Relaxed structures from a DFT study of C substituting for Si at the (111) twin boundary in MnP-type NiSi

They can include metastable forms and reference structures, such as a clean host or a free molecule. Learned potentials proposed many of the starting structures, and made any amorphous part.

A slab (CNi120Si119), relaxed in r2SCAN with the first 42 atoms held:
240
Lattice="10.3848 6.2326 0 -7.9396 6.2326 0 0 0 37.08" pbc="T T F"
Si -6.46 6.604 17.323
Si -0.352 6.603 17.323
Si 5.756 6.603 17.323
Ni -4.723 5.061 17.432
Ni 1.385 5.062 17.432
Ni 7.494 5.061 17.432
Si -2.501 4.282 17.643
Si 3.607 4.282 17.643
Si 1.776 10.515 17.643
Ni 2.162 2.571 17.686
Si -0.055 3.265 17.675
Ni 0.33 8.804 17.686
Ni 6.438 8.804 17.686
Si -1.886 9.498 17.675
Si 4.222 9.498 17.675
Si -4.05 7.264 17.844
Si 2.059 7.263 17.844
Si 8.167 7.263 17.844
Ni 0.085 1.333 18.978
Ni -0.811 5.036 18.977
Ni 5.298 5.035 18.977
Ni -1.746 7.565 18.978
Ni 4.362 7.565 18.978
Ni 3.466 11.268 18.977
Si -4.04 7.27 20.108
Si 2.068 7.269 20.108
Si 8.176 7.269 20.108
Ni 2.168 2.575 20.275
Si -0.048 3.268 20.272
Si -2.494 4.283 20.309
Si 3.614 4.283 20.309
Ni 0.337 8.808 20.275
Ni 6.445 8.808 20.275
Si -1.879 9.5 20.272
Si 4.229 9.5 20.272
Si 1.783 10.516 20.309
Ni -4.713 5.064 20.511
Ni 1.395 5.064 20.511
Ni 7.504 5.064 20.511
Si -6.449 6.605 20.629
Si -0.341 6.605 20.629
Si 5.767 6.605 20.629
Ni -0.933 0.948 6.48
Ni 3.332 7.218 6.467
Ni -2.612 7.141 6.603
C -0.779 6.538 6.737
Ni -1.747 4.876 6.946
Ni 4.411 4.923 6.854
Ni 2.562 11.119 6.866
Si -5.649 5.212 7.129
Si 0.512 5.185 7.112
Si 6.597 5.24 7.181
Si -1.801 2.744 7.42
Si 4.353 2.802 7.402
Si 2.492 9.01 7.438
Si 0.735 1.926 7.49
Ni 2.178 3.647 7.544
Si 4.99 8.136 7.535
Ni -3.954 3.618 7.612
Si -1.102 8.309 7.605
Ni 0.378 9.92 7.651
Ni -5.032 7.358 7.794
Ni 0.963 7.362 7.76
Ni 7.134 7.353 7.878
Si 2.747 5.832 8.041
Si -3.44 5.771 8.095
Si 8.875 5.843 8.088
Ni -0.159 3.725 8.846
Ni -7.117 6.222 8.775
Ni 5.064 6.213 8.825
Ni -1.044 6.24 8.857
Ni 4.142 9.928 8.901
Ni 5.969 3.746 8.953
Si -4.023 3.998 9.81
Si 2.085 4.019 9.756
Si 0.278 10.302 9.829
Ni -2.249 2.522 9.924
Ni 3.855 2.541 9.912
Ni 2.008 8.763 9.866
Si 0.019 1.778 10.073
Si -5.466 6.996 10.087
Si 0.63 7.014 10.119
Si 6.74 6.984 10.122
Si -1.845 7.997 10.142
Si 4.271 7.985 10.116
Ni -3.252 6.208 10.339
Ni 2.859 6.217 10.305
Ni 9 6.24 10.342
Si -1.519 4.661 10.474
Si 4.58 4.679 10.505
Si 2.778 10.911 10.456
Ni 0.713 5.003 11.245
Ni -5.392 4.998 11.283
Ni 6.818 4.996 11.3
Ni 1.694 2.508 11.511
Ni -0.142 8.747 11.538
Ni 5.963 8.728 11.541
Si -2.159 2.82 12.21
Si 3.943 2.811 12.21
Si 2.115 9.042 12.186
Ni -0.442 1.304 12.429
Ni 3.828 7.522 12.44
Ni -2.279 7.527 12.45
Si -3.678 5.758 12.616
Si 2.428 5.751 12.591
Si 8.543 5.766 12.616
Si 6.076 6.745 12.68
Si -6.137 6.758 12.662
Si -0.031 6.751 12.665
Ni -1.427 4.987 12.783
Ni 4.679 4.981 12.804
Ni 2.848 11.218 12.766
Si 0.289 3.463 13.008
Si -1.553 9.686 13.038
Si 4.549 9.686 13.024
Ni -3.564 3.756 13.738
Ni 2.546 3.757 13.737
Ni 0.724 9.993 13.734
Ni -4.409 7.505 13.997
Ni 1.697 7.505 13.982
Ni 7.806 7.511 13.991
Si -0.323 1.56 14.724
Si -2.154 7.792 14.739
Si 3.953 7.788 14.73
Ni -6.545 6.269 14.974
Ni -0.436 6.265 14.977
Ni 5.671 6.262 14.984
Si -1.846 4.519 15.082
Si 4.262 4.516 15.091
Si 2.435 10.755 15.077
Si -4.312 5.501 15.173
Si 1.798 5.505 15.169
Si 7.909 5.504 15.172
Ni 0.402 3.724 15.3
Ni -1.425 9.955 15.316
Ni 4.677 9.954 15.306
Si 2.113 2.204 15.48
Si 0.287 8.432 15.478
Si 6.391 8.433 15.482
Ni -1.715 2.549 16.218
Ni -3.549 8.779 16.224
Ni 2.557 8.782 16.215
Ni -2.575 6.265 16.495
Ni 3.533 6.266 16.494
Ni 9.645 6.268 16.495
Ni -2.56 6.271 21.451
Ni 3.546 6.269 21.454
Ni 9.656 6.27 21.451
Ni -1.707 2.552 21.735
Ni -3.537 8.783 21.737
Ni 2.57 8.782 21.735
Si 2.125 2.195 22.473
Si 0.296 8.428 22.477
Si 6.404 8.426 22.476
Ni 0.418 3.721 22.636
Ni 4.697 9.95 22.633
Ni -1.412 9.952 22.64
Si -4.3 5.504 22.77
Si 1.81 5.502 22.774
Si 7.919 5.503 22.772
Si -1.829 4.526 22.87
Si 4.28 4.524 22.868
Si 2.448 10.755 22.868
Ni -6.533 6.266 22.975
Ni -0.423 6.266 22.982
Ni 5.686 6.264 22.979
Si -0.31 1.561 23.219
Si -2.14 7.792 23.221
Si 3.966 7.788 23.221
Ni -4.397 7.502 23.959
Ni 1.711 7.498 23.963
Ni 7.822 7.5 23.961
Ni -3.552 3.759 24.199
Ni 2.565 3.755 24.199
Ni 0.731 9.992 24.206
Si 0.304 3.461 24.93
Si -1.522 9.679 24.935
Si 4.578 9.675 24.922
Ni -1.416 4.993 25.171
Ni 4.699 4.984 25.174
Ni 2.865 11.216 25.168
Si 2.444 5.745 25.344
Si -3.662 5.756 25.335
Si 8.562 5.754 25.346
Si -6.117 6.743 25.29
Si 0.005 6.734 25.314
Si 6.108 6.733 25.294
Ni -0.424 1.292 25.507
Ni -2.249 7.521 25.51
Ni 3.853 7.517 25.513
Si -2.142 2.824 25.705
Si 3.966 2.812 25.717
Si 2.134 9.044 25.712
Ni 1.715 2.499 26.429
Ni -0.111 8.721 26.445
Ni 5.987 8.719 26.427
Ni -5.365 4.972 26.659
Ni 0.755 4.976 26.693
Ni 6.864 4.973 26.677
Si -1.496 4.679 27.484
Si 4.619 4.668 27.482
Si 2.778 10.922 27.48
Ni -3.223 6.2 27.601
Ni 2.921 6.198 27.603
Ni 9.004 6.212 27.625
Si 0.036 1.727 27.822
Si -1.794 7.957 27.825
Si 4.319 7.954 27.842
Ni -2.239 2.492 27.947
Si 0.674 6.915 27.941
Si 6.745 6.948 27.884
Si -5.469 6.955 27.857
Ni 3.889 2.495 27.973
Ni 2.055 8.721 27.96
Si -3.961 4.036 28.164
Si 2.168 4.049 28.203
Si 0.344 10.274 28.19
Ni -0.065 3.697 28.916
Ni 6.019 3.711 28.954
Ni 4.147 9.943 28.965
Ni -1.121 6.245 29.18
Ni -7.184 6.218 29.255
Ni 5.007 6.199 29.253
Si -3.208 5.867 29.985
Si 2.72 5.888 29.988
Si 9.001 5.916 30.02
Ni -5.045 7.348 30.074
Ni 0.996 7.41 30.107
Ni 7.175 7.426 30.089
Si 0.709 2.035 30.311
Si -1.779 2.951 30.251
Ni -3.955 3.627 30.337
Ni 2.333 3.618 30.337
Si 2.475 9.002 30.338
Si 4.392 2.739 30.36
Si -1.191 8.173 30.399
Si 4.877 8.187 30.4
Ni 0.339 9.904 30.371
Si -5.519 5.228 30.582
Si 6.697 5.273 30.572

A slab (CNi120Si119), relaxed in r2SCAN with the first 42 atoms held:
240
Lattice="10.3848 6.2326 0 -7.9396 6.2326 0 0 0 37.08" pbc="T T F"
Si -6.46 6.604 17.323
Si -0.352 6.603 17.323
Si 5.756 6.603 17.323
Ni -4.723 5.061 17.432
Ni 1.385 5.062 17.432
Ni 7.494 5.061 17.432
Si -2.501 4.282 17.643
Si 3.607 4.282 17.643
Si 1.776 10.515 17.643
Ni 2.162 2.571 17.686
Si -0.055 3.265 17.675
Ni 0.33 8.804 17.686
Ni 6.438 8.804 17.686
Si -1.886 9.498 17.675
Si 4.222 9.498 17.675
Si -4.05 7.264 17.844
Si 2.059 7.263 17.844
Si 8.167 7.263 17.844
Ni 0.085 1.333 18.978
Ni -0.811 5.036 18.977
Ni 5.298 5.035 18.977
Ni -1.746 7.565 18.978
Ni 4.362 7.565 18.978
Ni 3.466 11.268 18.977
Si -4.04 7.27 20.108
Si 2.068 7.269 20.108
Si 8.176 7.269 20.108
Ni 2.168 2.575 20.275
Si -0.048 3.268 20.272
Si -2.494 4.283 20.309
Si 3.614 4.283 20.309
Ni 0.337 8.808 20.275
Ni 6.445 8.808 20.275
Si -1.879 9.5 20.272
Si 4.229 9.5 20.272
Si 1.783 10.516 20.309
Ni -4.713 5.064 20.511
Ni 1.395 5.064 20.511
Ni 7.504 5.064 20.511
Si -6.449 6.605 20.629
Si -0.341 6.605 20.629
Si 5.767 6.605 20.629
Ni -0.956 0.997 6.498
Ni -2.788 7.23 6.498
Ni 3.32 7.23 6.498
Ni -1.698 4.897 6.861
Ni 4.41 4.897 6.861
Ni 2.578 11.129 6.861
Si -5.628 5.252 7.185
Si 0.481 5.252 7.185
Si 6.589 5.251 7.185
Si 0.72 1.931 7.529
Si -1.789 2.8 7.473
Si 4.32 2.8 7.473
Si -1.112 8.163 7.529
Si 4.997 8.163 7.529
Si 2.488 9.033 7.473
Ni -3.949 3.647 7.61
Ni 2.16 3.647 7.61
Ni 0.328 9.88 7.61
Ni -5.071 7.367 7.869
Ni 1.037 7.367 7.869
Ni 7.145 7.367 7.869
Si -3.353 5.815 8.052
Si 2.755 5.815 8.053
Si 8.863 5.815 8.052
Ni -7.15 6.215 8.806
Ni -1.042 6.215 8.806
Ni 5.066 6.215 8.806
Ni -0.137 3.71 8.915
Ni 5.971 3.71 8.915
Ni 4.14 9.943 8.915
Si -4.016 4.025 9.794
Si 2.092 4.026 9.794
Si 0.261 10.258 9.794
Ni -2.254 2.535 9.916
Ni 3.854 2.535 9.916
Ni 2.023 8.767 9.916
Si 0.004 1.756 10.109
Si -5.476 6.988 10.11
Si 0.633 6.988 10.11
Si 6.741 6.988 10.11
Si -1.827 7.988 10.109
Si 4.281 7.988 10.109
Ni -3.236 6.218 10.315
Ni 2.872 6.218 10.315
Ni 8.98 6.218 10.315
Si -1.512 4.671 10.481
Si 4.596 4.671 10.481
Si 2.764 10.903 10.481
Ni -5.39 4.994 11.281
Ni 0.718 4.994 11.282
Ni 6.827 4.994 11.282
Ni 1.693 2.499 11.53
Ni -0.139 8.732 11.53
Ni 5.97 8.732 11.53
Si -2.158 2.813 12.207
Si 3.95 2.813 12.207
Si 2.119 9.046 12.207
Ni -0.443 1.291 12.439
Ni -2.274 7.524 12.439
Ni 3.834 7.524 12.439
Si -3.673 5.758 12.604
Si 2.435 5.758 12.604
Si 8.543 5.758 12.604
Si -6.135 6.746 12.669
Si -0.027 6.747 12.669
Si 6.081 6.747 12.669
Ni -1.426 4.982 12.791
Ni 4.682 4.982 12.791
Ni 2.851 11.215 12.791
Si 0.282 3.451 13.023
Si -1.549 9.684 13.023
Si 4.559 9.684 13.023
Ni -3.559 3.758 13.736
Ni 2.549 3.758 13.736
Ni 0.718 9.99 13.736
Ni -4.409 7.506 13.99
Ni 1.699 7.506 13.99
Ni 7.807 7.506 13.99
Si -0.322 1.557 14.73
Si -2.153 7.789 14.73
Si 3.955 7.789 14.73
Ni -6.543 6.264 14.98
Ni -0.435 6.264 14.98
Ni 5.673 6.264 14.98
Si -1.844 4.518 15.085
Si 4.264 4.518 15.085
Si 2.432 10.751 15.085
Si -4.309 5.503 15.171
Si 1.799 5.503 15.171
Si 7.907 5.503 15.171
Ni 0.405 3.721 15.307
Ni -1.427 9.954 15.307
Ni 4.681 9.954 15.307
Si 2.117 2.2 15.479
Si 0.285 8.433 15.48
Si 6.393 8.433 15.48
Ni -1.717 2.547 16.219
Ni -3.548 8.78 16.219
Ni 2.56 8.78 16.219
Ni -2.574 6.267 16.495
Ni 3.535 6.266 16.495
Ni 9.643 6.266 16.495
Ni -2.562 6.269 21.454
Ni 3.547 6.271 21.453
Ni 9.657 6.27 21.451
Ni -1.706 2.55 21.735
Ni -3.539 8.785 21.733
Ni 2.57 8.784 21.735
Si 2.123 2.2 22.475
Si 0.297 8.436 22.476
Si 6.406 8.433 22.479
Ni 0.414 3.72 22.634
Ni -1.413 9.957 22.629
Ni 4.693 9.953 22.636
Si -4.301 5.502 22.773
Si 1.806 5.507 22.77
Si 7.917 5.511 22.776
Si -1.836 4.52 22.873
Si 4.276 4.525 22.871
Si 2.444 10.756 22.873
Ni -6.536 6.265 22.977
Ni -0.43 6.265 22.973
Ni 5.682 6.268 22.979
Si -0.315 1.555 23.225
Si -2.144 7.796 23.217
Si 3.968 7.794 23.22
Ni -4.4 7.504 23.954
Ni 1.713 7.508 23.958
Ni 7.817 7.508 23.97
Ni -3.553 3.76 24.217
Ni 2.548 3.767 24.205
Ni 0.725 10.001 24.21
Si 0.286 3.45 24.92
Si -1.539 9.695 24.915
Si 4.57 9.69 24.928
Ni -1.423 4.986 25.178
Ni 4.69 4.997 25.172
Ni 2.854 11.226 25.18
Si -3.668 5.759 25.34
Si 2.453 5.765 25.347
Si -6.116 6.741 25.29
Si -0.018 6.748 25.265
Si 6.097 6.751 25.3
Si 8.554 5.764 25.353
Ni -0.429 1.299 25.524
Ni -2.264 7.531 25.508
Ni 3.849 7.531 25.515
Si -2.158 2.815 25.741
Si 3.961 2.828 25.697
Si 2.131 9.056 25.722
Ni 1.7 2.492 26.423
Ni -0.121 8.746 26.41
Ni 5.968 8.732 26.45
Ni 0.742 4.979 26.644
Ni -5.376 4.981 26.668
Ni 6.846 4.982 26.669
Si -1.503 4.664 27.487
Si 4.615 4.687 27.491
Si 2.766 10.921 27.492
Ni -3.209 6.21 27.61
Ni 2.884 6.21 27.642
Ni 9.001 6.224 27.642
Si 0.615 6.981 27.774
Si -1.788 7.963 27.826
Si 0.024 1.782 27.861
Ni 3.888 2.478 27.942
Si -5.479 6.956 27.869
Si 6.736 6.954 27.882
Si 4.304 7.958 27.852
Ni -2.239 2.507 28.015
Ni 2.029 8.731 27.996
Si 2.183 4.024 28.119
Si -3.959 4.065 28.177
Si 0.306 10.286 28.174
Ni 5.977 3.695 29.011
Ni -0.067 3.833 29.046
Ni 4.161 9.95 28.965
Ni -1.042 6.185 29.207
Ni -7.196 6.218 29.257
Ni 5.025 6.193 29.271
Si 2.866 5.822 30.045
Si 9.003 5.842 30.02
Si -3.218 5.935 29.998
Ni 1.016 7.143 30.041
C 0.853 5.256 30.069
Ni 7.134 7.349 30.109
Ni -5.114 7.418 30.098
Si 4.216 2.9 30.287
Ni -3.918 3.642 30.347
Ni 2.037 3.719 30.328
Ni 0.376 9.751 30.32
Si 0.568 1.97 30.399
Si -1.789 2.793 30.368
Si -1.236 8.134 30.365
Si 4.905 8.218 30.409
Si 2.495 8.855 30.35
Si -5.51 5.246 30.589
Si 6.741 5.186 30.636
